Relaxed structures from a DFT study of Cl substituting for Ru at the metastable form of the coincidence interface of RuAl(110) with O-terminated α-quartz SiO2(0001)

They can include metastable forms and reference structures, such as a clean host or a free molecule. Learned potentials proposed many of the starting structures, and made any amorphous part.

A periodic cell (Al66ClO72Ru65Si30), relaxed in r2SCAN with the first 38 atoms held:
234
Lattice="0 8.4365 0 -14.9137 0 0 -0.3775 -0.368 24.6038" pbc="T T T"
Si -12.149 1.539 21.187
Si -7.109 1.477 21.15
Si -4.589 5.694 21.161
Si -9.642 5.775 21.164
Si -2.191 1.655 21.312
Si -14.53 5.957 21.252
O -5.841 2.028 22.003
O -3.254 6.054 22.018
O -13.243 0.809 22.143
O -10.845 1.827 22.109
O -10.687 4.999 22.146
O -5.65 5.104 22.238
O -13.221 6.101 22.187
O -8.434 6.204 22.179
O -8.008 0.705 22.294
O -0.905 1.721 22.322
O -3.345 1.263 22.426
O -0.666 5.483 22.448
Al -5.066 1.272 23.49
Al -14.29 1.354 23.508
Al -2.251 5.518 23.451
Ru -9.938 3.483 23.61
Ru -6.444 3.463 23.625
Al -11.145 5.762 23.739
Ru -9.379 7.643 23.668
Ru -12.75 7.711 23.694
Ru -3.587 7.673 23.72
Al -10.987 1.09 23.755
Al -8.199 1.656 23.828
Ru -0.695 3.489 23.822
Al -8.128 5.328 23.751
Al -14.022 5.457 23.793
Ru -6.732 7.784 23.785
Al -2.129 1.328 23.922
Ru -3.637 3.45 23.909
Al -5.231 5.747 23.873
Ru -0.716 7.587 23.914
Ru -12.616 3.34 23.998
Ru -6.241 1.713 1.11
Ru -12.249 1.816 1.057
Ru -3.243 5.907 1.119
Ru -9.243 5.958 1.141
Ru -0.346 6.006 1.149
Ru -9.258 1.728 1.185
Ru -0.247 1.701 1.206
Ru -3.337 1.758 1.192
Al -7.76 3.843 1.162
Ru -12.219 5.925 1.181
Ru -6.298 5.964 1.186
Al -10.74 8.051 1.156
Al -4.753 8.053 1.206
Al -1.746 3.816 1.297
Al -13.82 3.892 1.325
Al -10.635 3.874 1.312
Al -4.847 3.864 1.258
Al -13.657 8.06 1.26
Al -7.779 8.065 1.259
Al -1.86 8.103 1.281
Al -13.697 1.724 3.319
Al -10.763 1.738 3.288
Al -7.731 1.709 3.292
Al -4.809 1.738 3.314
Al -1.802 1.722 3.305
Ru -12.233 3.841 3.331
Ru -9.212 3.823 3.333
Ru -6.301 3.849 3.312
Ru -3.293 3.831 3.324
Al -10.717 5.938 3.297
Al -4.758 5.941 3.281
Al -1.803 5.949 3.31
Al -13.741 5.951 3.305
Al -7.792 5.97 3.303
Ru -12.217 8.047 3.3
Ru -6.256 8.05 3.314
Ru -9.273 8.07 3.3
Ru -3.299 8.058 3.321
Ru -0.299 8.056 3.323
Ru -0.314 3.83 3.373
Ru -12.231 1.706 5.424
Ru -9.259 1.738 5.421
Ru -6.26 1.739 5.447
Ru -3.299 1.723 5.423
Ru -0.305 1.716 5.42
Al -13.713 3.82 5.444
Al -10.749 3.827 5.415
Al -4.776 3.84 5.401
Ru -12.23 5.927 5.404
Ru -9.26 5.928 5.436
Ru -6.278 5.937 5.399
Ru -3.275 5.944 5.415
Ru -0.322 5.931 5.424
Al -13.74 8.036 5.423
Al -10.75 8.042 5.402
Al -7.77 8.058 5.395
Al -4.759 8.051 5.41
Al -1.794 8.052 5.432
Al -7.755 3.832 5.46
Al -1.823 3.824 5.456
Al -4.774 5.953 7.436
Al -13.75 1.69 7.532
Al -10.758 1.707 7.539
Al -7.742 1.713 7.503
Al -1.814 1.723 7.487
Ru -12.216 3.791 7.538
Ru -3.34 3.833 7.546
Ru -0.308 3.814 7.523
Al -13.742 5.913 7.475
Al -7.751 5.962 7.517
Ru -12.261 8.023 7.503
Ru -9.297 8.048 7.486
Ru -6.215 8.063 7.479
Ru -3.261 8.051 7.544
Al -4.747 1.725 7.593
Ru -9.235 3.829 7.588
Ru -6.263 3.828 7.594
Al -10.763 5.926 7.553
Al -1.804 5.932 7.589
Ru -0.329 8.028 7.561
Al -7.754 8.045 9.322
Al -1.82 3.95 9.484
Al -13.767 3.73 9.576
Ru -7.729 3.951 9.642
Ru -12.39 5.87 9.642
Al -10.884 8.011 9.592
Al -13.75 8.053 9.589
Al -4.704 8.144 9.601
Ru -12.263 1.645 9.716
Ru -9.239 1.74 9.656
Al -10.713 3.849 9.656
Al -4.813 3.766 9.724
Ru -3.45 5.946 9.691
Ru -9.257 6.031 9.695
Ru -6.136 5.988 9.688
Al -1.809 7.949 9.667
Ru -6.283 1.7 9.781
Ru -0.423 1.724 9.75
Ru -3.142 1.767 9.824
Ru -0.229 5.888 9.762
Ru -6.842 -0.125 11.515
Ru -9.095 8.044 11.519
Ru -12.211 3.335 11.627
Al -7.762 2.467 11.711
Al -1.918 5.748 11.703
Al -4.582 1.589 11.844
Ru -10.586 1.793 11.78
Al -1.445 2.7 11.838
Al -13.967 1.396 11.896
Al -6.889 5.531 11.998
Al -12.905 6 11.997
Cl -9.39 5.745 12.061
O -2.264 4.14 12.673
O -14.46 -0.005 12.842
O -4.946 0.105 12.766
O -7.172 4.009 12.878
O -13.329 4.538 12.934
O -1.634 6.797 13.03
O -10.264 0.242 13.056
O -8.926 2.41 13.121
O -14.987 2.57 13.102
O -4.442 2.75 13.123
O -12.052 6.748 13.263
O -6.662 6.713 13.292
Si -3.406 3.717 13.829
Si -0.722 7.865 13.793
Si -14.035 3.565 14.016
Si -8.264 3.559 14.046
Si -5.799 7.896 13.991
Si -11.165 7.762 14.069
O -1.724 0.593 14.384
O -4.15 5.005 14.434
O -9.344 4.587 14.64
O -6.809 0.535 14.657
O -12.141 0.302 14.891
O -12.926 2.787 14.916
O -2.61 2.979 15.027
O -14.909 4.529 14.957
O -10.108 7.062 15.089
O -14.952 7.183 15.111
O -4.868 7.362 15.195
O -7.397 3.03 15.286
Si -2.031 1.593 15.613
Si -4.407 5.919 15.742
Si -12.232 1.608 15.799
Si -9.536 5.729 15.778
Si -7.006 1.579 15.864
Si -14.57 5.828 15.866
O -10.736 1.949 16.335
O -13.012 5.857 16.29
O -0.667 1.928 16.413
O -8.088 5.987 16.441
O -3.026 6.103 16.543
O -3.089 0.992 16.681
O -5.63 1.773 16.665
O -5.546 5.289 16.712
O -8.22 1.091 16.801
O -10.562 5.216 16.923
O -13.147 1.269 17.087
O -0.511 5.639 17.221
Si -9.663 1.421 17.443
Si -12.034 5.502 17.526
Si -6.959 5.489 17.486
Si -4.417 1.227 17.562
Si -14.644 1.47 17.64
Si -2.033 5.655 17.722
O -10.116 0.033 18.139
O -4.831 -0.175 18.237
O -7.387 4.106 18.216
O -2.439 4.186 18.242
O -0.296 0.096 18.271
O -12.573 4.187 18.297
O -9.532 2.597 18.542
O -6.841 6.636 18.618
O -12.011 6.723 18.588
O -4.174 2.303 18.747
O -14.62 2.596 18.803
O -2.105 6.707 18.95
Si -8.484 3.567 19.288
Si -5.899 7.727 19.324
Si -11.049 7.819 19.284
Si -13.567 3.64 19.447
Si -3.391 3.553 19.371
Si -1.136 7.879 19.477
O -6.782 0.503 19.909
O -11.917 0.575 19.921
O -4.406 4.67 19.926
O -9.245 4.83 19.924
O -14.419 4.845 20.104
O -2.08 0.545 20.174
O -7.821 2.767 20.51
O -10.216 7.127 20.48
O -12.729 2.941 20.629
O -2.49 3.076 20.636
O -5.114 7.09 20.565
O -15.03 7.333 20.601

A periodic cell (Al66ClO72Ru65Si30), relaxed in r2SCAN with the first 38 atoms held:
234
Lattice="0 8.4365 0 -14.9137 0 0 -0.3775 -0.368 24.6038" pbc="T T T"
Si -12.149 1.539 21.187
Si -7.109 1.477 21.15
Si -4.589 5.694 21.161
Si -9.642 5.775 21.164
Si -2.191 1.655 21.312
Si -14.53 5.957 21.252
O -5.841 2.028 22.003
O -3.254 6.054 22.018
O -13.243 0.809 22.143
O -10.845 1.827 22.109
O -10.687 4.999 22.146
O -5.65 5.104 22.238
O -13.221 6.101 22.187
O -8.434 6.204 22.179
O -8.008 0.705 22.294
O -0.905 1.721 22.322
O -3.345 1.263 22.426
O -0.666 5.483 22.448
Al -5.066 1.272 23.49
Al -14.29 1.354 23.508
Al -2.251 5.518 23.451
Ru -9.938 3.483 23.61
Ru -6.444 3.463 23.625
Al -11.145 5.762 23.739
Ru -9.379 7.643 23.668
Ru -12.75 7.711 23.694
Ru -3.587 7.673 23.72
Al -10.987 1.09 23.755
Al -8.199 1.656 23.828
Ru -0.695 3.489 23.822
Al -8.128 5.328 23.751
Al -14.022 5.457 23.793
Ru -6.732 7.784 23.785
Al -2.129 1.328 23.922
Ru -3.637 3.45 23.909
Al -5.231 5.747 23.873
Ru -0.716 7.587 23.914
Ru -12.616 3.34 23.998
Ru -6.241 1.721 1.109
Ru -12.249 1.82 1.058
Ru -3.24 5.914 1.115
Ru -9.246 5.963 1.14
Ru -0.343 6.013 1.148
Ru -9.263 1.734 1.187
Ru -0.245 1.707 1.207
Ru -3.335 1.765 1.191
Al -7.766 3.848 1.167
Ru -12.22 5.933 1.181
Ru -6.299 5.97 1.182
Al -10.743 8.055 1.16
Al -4.753 8.06 1.201
Al -1.742 3.823 1.299
Al -13.818 3.899 1.33
Al -10.639 3.881 1.317
Al -4.845 3.87 1.256
Al -13.656 8.067 1.266
Al -7.782 8.072 1.259
Al -1.857 8.11 1.283
Al -13.693 1.739 3.328
Al -7.734 1.724 3.288
Al -1.796 1.735 3.307
Al -10.775 1.753 3.3
Al -4.809 1.751 3.309
Ru -9.223 3.834 3.344
Ru -3.288 3.842 3.323
Ru -12.236 3.858 3.345
Ru -6.299 3.863 3.306
Al -13.736 5.967 3.306
Al -10.727 5.953 3.299
Al -7.799 5.98 3.289
Al -4.746 5.953 3.26
Al -1.803 5.964 3.3
Ru -12.217 8.066 3.309
Ru -9.277 8.084 3.305
Ru -6.256 8.062 3.308
Ru -3.3 8.075 3.317
Ru -0.297 8.072 3.328
Ru -0.309 3.846 3.382
Ru -3.299 1.744 5.42
Ru -0.3 1.743 5.429
Ru -9.264 1.76 5.417
Ru -6.261 1.758 5.433
Al -10.782 3.849 5.447
Al -4.769 3.857 5.397
Ru -9.26 5.94 5.425
Ru -12.237 5.959 5.42
Ru -6.265 5.959 5.359
Ru -3.272 5.964 5.402
Ru -0.329 5.953 5.412
Al -13.732 8.064 5.438
Al -10.757 8.067 5.418
Al -7.774 8.076 5.386
Al -4.757 8.076 5.409
Al -1.8 8.077 5.427
Ru -12.243 1.734 5.454
Al -13.7 3.85 5.477
Al -1.817 3.845 5.465
Al -7.752 3.851 5.453
Al -13.776 5.958 7.448
Al -7.702 5.971 7.441
Al -4.77 5.978 7.407
Al -10.778 1.742 7.526
Al -7.734 1.74 7.491
Al -1.814 1.756 7.483
Ru -0.299 3.846 7.548
Ru -3.334 3.857 7.545
Al -10.748 5.953 7.512
Ru -9.285 8.067 7.498
Ru -6.229 8.087 7.467
Ru -3.268 8.073 7.544
Ru -0.342 8.063 7.547
Al -13.748 1.743 7.57
Al -4.757 1.745 7.592
Ru -9.244 3.836 7.579
Ru -6.244 3.852 7.562
Al -1.808 5.958 7.582
Ru -12.254 8.055 7.563
Ru -12.224 3.862 7.673
Al -7.758 8.092 9.352
Al -1.819 3.978 9.487
Al -13.793 8.112 9.534
Ru -9.276 1.775 9.622
Ru -7.764 3.98 9.623
Ru -9.125 5.968 9.64
Ru -6.096 6.025 9.636
Al -10.819 8.049 9.603
Al -4.73 8.187 9.595
Al -13.8 3.737 9.676
Al -4.836 3.769 9.701
Ru -12.408 5.939 9.703
Ru -3.456 5.956 9.682
Al -1.813 7.955 9.668
Ru -6.321 1.715 9.77
Ru -0.459 1.74 9.793
Ru -3.16 1.773 9.777
Al -10.661 3.868 9.759
Ru -0.192 5.934 9.808
Ru -12.253 1.696 9.905
Ru -10.831 5.933 11.451
Ru -9.234 7.944 11.55
Ru -6.879 8.144 11.557
Ru -10.652 1.635 11.674
Al -7.789 2.467 11.664
Al -1.926 5.725 11.682
Al -14.065 1.157 11.846
Al -4.709 1.629 11.767
Al -1.291 2.752 11.84
Al -6.895 5.595 11.902
Al -13.572 6.325 12.149
Cl -11.164 3.846 12.549
O -7.309 4.12 12.749
O -2.182 4.087 12.706
O -5.044 0.169 12.752
O -14.448 8.039 12.8
O -4.463 2.801 13.023
O -13.881 4.841 13.021
O -10.318 0.228 13.11
O -14.795 2.424 13.064
O -12.062 6.717 13.096
O -1.835 6.758 13.064
O -8.737 2.26 13.178
O -6.633 6.676 13.302
Si -3.396 3.671 13.799
Si -0.809 7.681 13.841
Si -8.201 3.536 14.006
Si -14.04 3.598 14.003
Si -5.795 7.883 14.002
Si -11.234 7.715 14.051
O -1.604 0.535 14.416
O -4.107 4.949 14.456
O -9.263 4.575 14.619
O -6.803 0.481 14.72
O -12.821 2.799 14.764
O -12.255 0.238 14.851
O -2.648 2.853 14.971
O -15.018 6.935 15.087
O -10.225 6.969 15.072
O -4.791 7.343 15.139
O -7.238 3.073 15.21
O -14.92 4.235 15.212
Si -2.032 1.525 15.627
Si -12.243 1.604 15.712
Si -4.381 5.901 15.731
Si -6.968 1.615 15.849
Si -9.537 5.687 15.761
Si -14.589 5.645 15.938
O -10.74 1.883 16.26
O -13.015 5.783 16.287
O -8.112 6.028 16.441
O -0.721 1.904 16.47
O -3.005 6.084 16.549
O -3.1 0.907 16.67
O -5.602 1.782 16.671
O -5.557 5.326 16.692
O -8.214 1.197 16.777
O -10.551 5.144 16.905
O -13.167 1.334 17.011
O -0.498 5.617 17.317
Si -9.672 1.446 17.413
Si -12.009 5.476 17.519
Si -6.975 5.504 17.468
Si -4.41 1.198 17.566
Si -14.636 1.473 17.647
Si -2.04 5.652 17.758
O -10.081 0.058 18.136
O -4.852 -0.199 18.227
O -7.412 4.109 18.177
O -15.155 0.081 18.284
O -12.548 4.187 18.33
O -2.457 4.185 18.263
O -9.579 2.633 18.507
O -11.969 6.738 18.532
O -6.857 6.622 18.629
O -4.146 2.268 18.752
O -14.6 2.591 18.814
O -2.119 6.731 18.96
Si -8.499 3.568 19.263
Si -5.911 7.714 19.327
Si -11.029 7.831 19.267
Si -3.404 3.539 19.386
Si -13.559 3.643 19.462
Si -1.121 7.886 19.477
O -6.782 0.492 19.916
O -11.91 0.58 19.91
O -4.425 4.655 19.931
O -9.239 4.83 19.926
O -14.421 4.846 20.105
O -2.06 0.567 20.156
O -7.826 2.747 20.469
O -10.215 7.125 20.469
O -12.729 2.946 20.649
O -5.109 7.087 20.56
O -15.032 7.334 20.61
O -2.5 3.081 20.653

A periodic cell (Al66ClO72Ru65Si30), relaxed in r2SCAN with the first 38 atoms held:
234
Lattice="0 8.4365 0 -14.9137 0 0 -0.3775 -0.368 24.6038" pbc="T T T"
Si -12.149 1.539 21.187
Si -7.109 1.477 21.15
Si -4.589 5.694 21.161
Si -9.642 5.775 21.164
Si -2.191 1.655 21.312
Si -14.53 5.957 21.252
O -5.841 2.028 22.003
O -3.254 6.054 22.018
O -13.243 0.809 22.143
O -10.845 1.827 22.109
O -10.687 4.999 22.146
O -5.65 5.104 22.238
O -13.221 6.101 22.187
O -8.434 6.204 22.179
O -8.008 0.705 22.294
O -0.905 1.721 22.322
O -3.345 1.263 22.426
O -0.666 5.483 22.448
Al -5.066 1.272 23.49
Al -14.29 1.354 23.508
Al -2.251 5.518 23.451
Ru -9.938 3.483 23.61
Ru -6.444 3.463 23.625
Al -11.145 5.762 23.739
Ru -9.379 7.643 23.668
Ru -12.75 7.711 23.694
Ru -3.587 7.673 23.72
Al -10.987 1.09 23.755
Al -8.199 1.656 23.828
Ru -0.695 3.489 23.822
Al -8.128 5.328 23.751
Al -14.022 5.457 23.793
Ru -6.732 7.784 23.785
Al -2.129 1.328 23.922
Ru -3.637 3.45 23.909
Al -5.231 5.747 23.873
Ru -0.716 7.587 23.914
Ru -12.616 3.34 23.998
Ru -6.24 1.725 1.111
Ru -12.248 1.824 1.061
Ru -3.24 5.917 1.112
Ru -9.244 5.966 1.138
Ru -0.342 6.015 1.145
Ru -9.261 1.735 1.188
Ru -0.245 1.711 1.208
Ru -3.335 1.767 1.193
Al -7.766 3.849 1.169
Ru -12.219 5.934 1.18
Ru -6.299 5.972 1.183
Al -10.743 8.058 1.155
Al -4.755 8.063 1.2
Al -1.742 3.825 1.299
Al -13.816 3.901 1.329
Al -10.636 3.883 1.316
Al -4.844 3.873 1.254
Al -13.655 8.072 1.263
Al -7.779 8.076 1.257
Al -1.855 8.114 1.278
Al -13.694 1.746 3.333
Al -7.735 1.729 3.298
Al -1.792 1.743 3.315
Al -10.765 1.759 3.305
Al -4.811 1.755 3.318
Ru -9.222 3.838 3.345
Ru -3.29 3.844 3.323
Ru -12.233 3.865 3.342
Ru -6.295 3.866 3.306
Al -13.739 5.974 3.3
Al -10.714 5.958 3.29
Al -7.8 5.982 3.293
Al -4.741 5.959 3.259
Al -1.809 5.969 3.294
Ru -12.213 8.074 3.305
Ru -9.275 8.09 3.299
Ru -6.258 8.067 3.308
Ru -3.296 8.083 3.308
Ru -0.297 8.078 3.323
Ru -0.308 3.853 3.379
Ru -9.261 1.767 5.447
Ru -3.299 1.756 5.426
Ru -0.292 1.756 5.441
Al -10.776 3.859 5.445
Al -7.738 3.859 5.441
Al -4.774 3.862 5.403
Ru -9.262 5.95 5.432
Ru -12.225 5.977 5.396
Ru -6.257 5.97 5.356
Ru -3.271 5.97 5.404
Ru -0.34 5.965 5.4
Al -13.737 8.078 5.425
Al -10.741 8.082 5.417
Al -7.784 8.081 5.387
Al -4.738 8.083 5.385
Al -1.8 8.093 5.421
Ru -12.233 1.751 5.452
Ru -6.265 1.76 5.451
Al -1.819 3.85 5.46
Al -13.701 3.864 5.468
Al -13.778 5.992 7.394
Al -7.671 5.977 7.437
Al -4.772 5.977 7.418
Ru -6.198 8.103 7.427
Al -7.756 1.747 7.537
Al -1.813 1.77 7.488
Ru -3.333 3.872 7.547
Ru -0.308 3.866 7.546
Al -10.768 5.962 7.531
Ru -9.286 8.037 7.523
Ru -12.254 8.075 7.527
Ru -3.268 8.085 7.54
Ru -0.343 8.084 7.549
Al -13.725 1.768 7.6
Al -10.767 1.765 7.569
Al -4.749 1.766 7.607
Ru -6.254 3.847 7.581
Ru -12.237 3.898 7.626
Ru -9.209 3.873 7.555
Al -1.812 5.977 7.585
Al -7.632 8.073 9.301
Al -1.825 4.004 9.487
Al -13.77 8.202 9.523
Al -10.511 3.843 9.641
Al -10.933 8.013 9.589
Al -4.72 8.193 9.586
Ru -9.236 1.599 9.685
Al -13.868 3.723 9.665
Al -4.832 3.779 9.706
Ru -7.784 3.946 9.656
Ru -12.589 5.922 9.662
Ru -9.085 6.035 9.668
Ru -6.096 6.014 9.681
Ru -3.458 5.973 9.695
Al -1.831 7.972 9.666
Ru -6.309 1.723 9.81
Ru -0.466 1.73 9.819
Ru -12.189 1.829 9.783
Ru -3.159 1.802 9.802
Ru -0.225 5.982 9.837
Ru -10.762 6.018 11.342
Ru -9.092 8.205 11.43
Ru -12.164 4.04 11.497
Ru -6.772 8.125 11.534
Al -7.877 2.481 11.697
Al -1.936 5.767 11.71
Al -4.684 1.66 11.797
Al -1.397 2.765 11.826
Al -14.212 1.177 11.936
Al -6.658 5.523 11.977
Cl -12.032 1.704 12.202
Al -13.501 6.383 12.165
O -2.233 4.129 12.701
O -4.958 0.178 12.771
O -7.277 4.124 12.81
O -14.468 8.044 12.863
O -13.508 4.767 13.046
O -11.948 6.861 12.987
O -8.918 2.397 13.128
O -14.888 2.504 13.111
O -4.495 2.833 13.066
O -1.828 6.732 13.148
O -9.828 -0.083 13.198
O -6.567 6.703 13.3
Si -3.42 3.717 13.817
Si -0.831 7.701 13.902
Si -14.022 3.59 14.04
Si -8.298 3.582 13.994
Si -11.042 7.734 14.026
Si -5.764 7.934 14.008
O -1.643 0.566 14.427
O -9.381 4.651 14.533
O -4.134 5.004 14.458
O -12.076 0.328 14.739
O -6.792 0.558 14.659
O -12.849 2.824 14.868
O -2.649 2.913 14.987
O -14.955 4.379 15.091
O -15.008 7.032 15.176
O -4.813 7.393 15.192
O -7.403 3.095 15.25
O -10.365 6.939 15.264
Si -2.042 1.576 15.636
Si -12.203 1.587 15.723
Si -7.011 1.642 15.832
Si -9.587 5.649 15.795
Si -4.394 5.939 15.751
Si -14.587 5.697 15.962
O -10.74 1.914 16.333
O -13.015 5.765 16.311
O -8.131 5.951 16.427
O -0.706 1.942 16.455
O -5.629 1.828 16.638
O -3.006 6.102 16.554
O -3.114 0.966 16.678
O -5.558 5.336 16.706
O -8.211 1.135 16.779
O -13.179 1.211 16.962
O -10.55 5.041 16.955
O -0.509 5.577 17.326
Si -9.652 1.427 17.442
Si -4.45 1.228 17.548
Si -12.003 5.445 17.538
Si -6.984 5.493 17.473
Si -14.631 1.44 17.62
Si -2.054 5.638 17.763
O -4.888 -0.179 18.195
O -10.071 0.041 18.16
O -0.289 0.064 18.249
O -7.382 4.103 18.209
O -2.487 4.168 18.245
O -12.566 4.168 18.346
O -9.534 2.605 18.538
O -11.957 6.716 18.54
O -6.887 6.639 18.609
O -4.195 2.273 18.759
O -14.571 2.544 18.801
O -2.126 6.707 18.973
Si -8.481 3.57 19.284
Si -5.926 7.718 19.31
Si -11.033 7.823 19.277
Si -3.425 3.53 19.383
Si -13.573 3.624 19.473
Si -1.133 7.875 19.472
O -6.79 0.497 19.912
O -11.918 0.578 19.908
O -4.43 4.651 19.936
O -9.239 4.835 19.922
O -14.442 4.824 20.117
O -2.062 0.555 20.164
O -7.816 2.767 20.503
O -10.225 7.127 20.487
O -5.111 7.078 20.532
O -2.501 3.072 20.636
O -15.018 7.329 20.586
O -12.738 2.946 20.664

A periodic cell (Al66ClO72Ru65Si30), relaxed in r2SCAN with the first 38 atoms held:
234
Lattice="0 8.4365 0 -14.9137 0 0 -0.3775 -0.368 24.6038" pbc="T T T"
Si -12.149 1.539 21.187
Si -7.109 1.477 21.15
Si -4.589 5.694 21.161
Si -9.642 5.775 21.164
Si -2.191 1.655 21.312
Si -14.53 5.957 21.252
O -5.841 2.028 22.003
O -3.254 6.054 22.018
O -13.243 0.809 22.143
O -10.845 1.827 22.109
O -10.687 4.999 22.146
O -5.65 5.104 22.238
O -13.221 6.101 22.187
O -8.434 6.204 22.179
O -8.008 0.705 22.294
O -0.905 1.721 22.322
O -3.345 1.263 22.426
O -0.666 5.483 22.448
Al -5.066 1.272 23.49
Al -14.29 1.354 23.508
Al -2.251 5.518 23.451
Ru -9.938 3.483 23.61
Ru -6.444 3.463 23.625
Al -11.145 5.762 23.739
Ru -9.379 7.643 23.668
Ru -12.75 7.711 23.694
Ru -3.587 7.673 23.72
Al -10.987 1.09 23.755
Al -8.199 1.656 23.828
Ru -0.695 3.489 23.822
Al -8.128 5.328 23.751
Al -14.022 5.457 23.793
Ru -6.732 7.784 23.785
Al -2.129 1.328 23.922
Ru -3.637 3.45 23.909
Al -5.231 5.747 23.873
Ru -0.716 7.587 23.914
Ru -12.616 3.34 23.998
Ru -6.242 1.71 1.109
Ru -12.247 1.811 1.059
Ru -3.239 5.905 1.113
Ru -9.244 5.954 1.141
Ru -0.34 6.006 1.147
Ru -9.26 1.723 1.189
Ru -0.242 1.696 1.205
Ru -3.334 1.754 1.191
Al -7.765 3.839 1.168
Ru -12.216 5.922 1.181
Ru -6.298 5.961 1.183
Al -10.739 8.048 1.165
Al -4.754 8.051 1.207
Al -1.736 3.813 1.293
Al -13.816 3.889 1.326
Al -10.637 3.868 1.314
Al -4.842 3.858 1.251
Al -13.648 8.057 1.271
Al -7.783 8.061 1.266
Al -1.857 8.1 1.286
Al -13.685 1.715 3.326
Al -10.764 1.731 3.305
Al -7.736 1.703 3.293
Al -4.811 1.727 3.309
Al -1.789 1.711 3.302
Ru -12.234 3.834 3.337
Ru -9.223 3.812 3.339
Ru -6.293 3.839 3.298
Ru -3.278 3.819 3.311
Al -13.731 5.947 3.305
Al -10.719 5.931 3.299
Al -4.742 5.929 3.259
Al -1.793 5.945 3.298
Al -7.801 5.955 3.296
Ru -12.204 8.042 3.324
Ru -6.259 8.036 3.326
Ru -9.271 8.062 3.324
Ru -3.304 8.052 3.324
Ru -0.288 8.051 3.329
Ru -0.305 3.823 3.375
Ru -9.255 1.717 5.44
Ru -6.265 1.714 5.439
Ru -3.292 1.707 5.41
Ru -0.291 1.712 5.421
Al -10.78 3.814 5.427
Al -7.745 3.816 5.425
Al -4.753 3.82 5.362
Ru -12.226 5.935 5.414
Ru -9.262 5.911 5.434
Ru -6.259 5.922 5.361
Ru -3.263 5.934 5.393
Ru -0.317 5.926 5.415
Al -13.722 8.034 5.448
Al -7.775 8.035 5.44
Al -4.77 8.043 5.441
Al -1.793 8.046 5.423
Ru -12.23 1.699 5.454
Al -13.7 3.819 5.465
Al -1.804 3.813 5.456
Al -10.725 8.035 5.475
Al -7.694 5.922 7.427
Al -4.754 5.939 7.385
Al -7.754 1.668 7.526
Al -1.805 1.717 7.466
Ru -9.243 3.798 7.533
Ru -6.201 3.753 7.497
Ru -3.324 3.805 7.524
Ru -0.292 3.809 7.549
Al -13.759 5.929 7.457
Al -10.762 5.916 7.53
Ru -6.239 8.033 7.539
Ru -3.257 8.03 7.546
Ru -0.34 8.026 7.547
Al -13.749 1.696 7.56
Al -10.769 1.687 7.554
Al -4.732 1.671 7.587
Ru -12.234 3.822 7.625
Al -1.802 5.914 7.572
Ru -12.243 8.016 7.582
Ru -9.251 7.991 7.626
Al -1.824 3.945 9.482
Ru -7.685 3.976 9.507
Al -13.787 8.067 9.542
Ru -9.304 1.635 9.65
Al -10.624 3.77 9.648
Ru -6.086 5.924 9.577
Al -7.647 8 9.612
Al -4.708 8.149 9.63
Ru -6.324 1.731 9.685
Al -13.808 3.705 9.698
Al -4.757 3.695 9.704
Ru -12.414 5.862 9.715
Ru -9.153 5.915 9.667
Ru -3.481 5.916 9.659
Al -1.815 7.902 9.665
Al -10.921 8.001 9.727
Ru -12.292 1.688 9.818
Ru -3.126 1.714 9.806
Ru -0.472 1.699 9.781
Ru -0.217 5.902 9.791
Ru -10.725 5.828 11.494
Ru -9.271 7.888 11.532
Al -8.409 3.084 11.628
Ru -12.064 3.771 11.694
Al -1.944 5.734 11.672
Al -13.906 1.251 11.827
Ru -10.762 1.758 11.802
Al -1.294 2.724 11.847
Al -4.485 1.512 11.898
Al -7.269 5.995 11.885
Cl -6.996 1.328 11.986
Al -13.435 6.419 12.139
O -2.154 4.117 12.679
O -7.687 4.424 12.746
O -14.35 8.095 12.769
O -4.47 2.911 12.932
O -13.539 4.769 12.946
O -4.59 0.164 12.982
O -1.698 6.759 13.041
O -10.211 0.303 13.133
O -14.769 2.47 13.062
O -11.944 6.758 13.124
O -9.282 2.674 13.162
O -6.552 6.81 13.221
Si -3.4 3.729 13.756
Si -0.723 7.742 13.806
Si -5.685 7.937 13.949
Si -13.977 3.609 13.99
Si -8.471 3.748 14.047
Si -11.164 7.817 14.065
O -1.549 0.574 14.383
O -4.077 5.002 14.448
O -6.727 0.57 14.635
O -9.506 4.757 14.723
O -12.262 0.334 14.772
O -12.78 2.884 14.82
O -2.646 2.874 14.9
O -7.446 3.1 15.103
O -14.91 4.374 15.057
O -14.918 7.033 15.072
O -10.229 7.178 15.225
O -4.906 7.335 15.248
Si -2.051 1.553 15.581
Si -12.24 1.634 15.722
Si -4.417 5.904 15.746
Si -7.009 1.669 15.755
Si -14.569 5.714 15.91
Si -9.577 5.865 15.889
O -10.749 1.887 16.291
O -13.005 5.789 16.312
O -0.763 1.953 16.466
O -8.087 6.073 16.46
O -3.162 0.951 16.589
O -5.661 1.909 16.616
O -3.04 6.096 16.571
O -8.221 1.182 16.713
O -5.558 5.242 16.705
O -13.204 1.331 16.98
O -10.536 5.313 17.068
O -0.517 5.624 17.256
Si -9.654 1.418 17.406
Si -4.474 1.26 17.488
Si -6.961 5.495 17.478
Si -14.669 1.489 17.627
Si -12.045 5.53 17.59
Si -2.049 5.656 17.745
O -10.079 0.023 18.123
O -4.914 -0.131 18.172
O -7.442 4.106 18.166
O -15.184 0.096 18.264
O -2.437 4.188 18.266
O -12.549 4.207 18.362
O -9.56 2.589 18.517
O -6.823 6.596 18.649
O -12.077 6.794 18.599
O -4.161 2.296 18.698
O -14.601 2.595 18.802
O -2.102 6.723 18.958
Si -8.505 3.558 19.265
Si -5.897 7.727 19.313
Si -11.039 7.841 19.273
Si -3.409 3.541 19.367
Si -13.571 3.641 19.474
Si -1.119 7.887 19.474
O -6.79 0.477 19.929
O -11.886 0.619 19.898
O -4.425 4.65 19.934
O -9.252 4.814 19.934
O -14.442 4.84 20.109
O -2.059 0.557 20.166
O -7.815 2.753 20.473
O -10.222 7.119 20.462
O -5.063 7.097 20.529
O -2.512 3.068 20.637
O -15.015 7.336 20.597
O -12.751 2.946 20.666
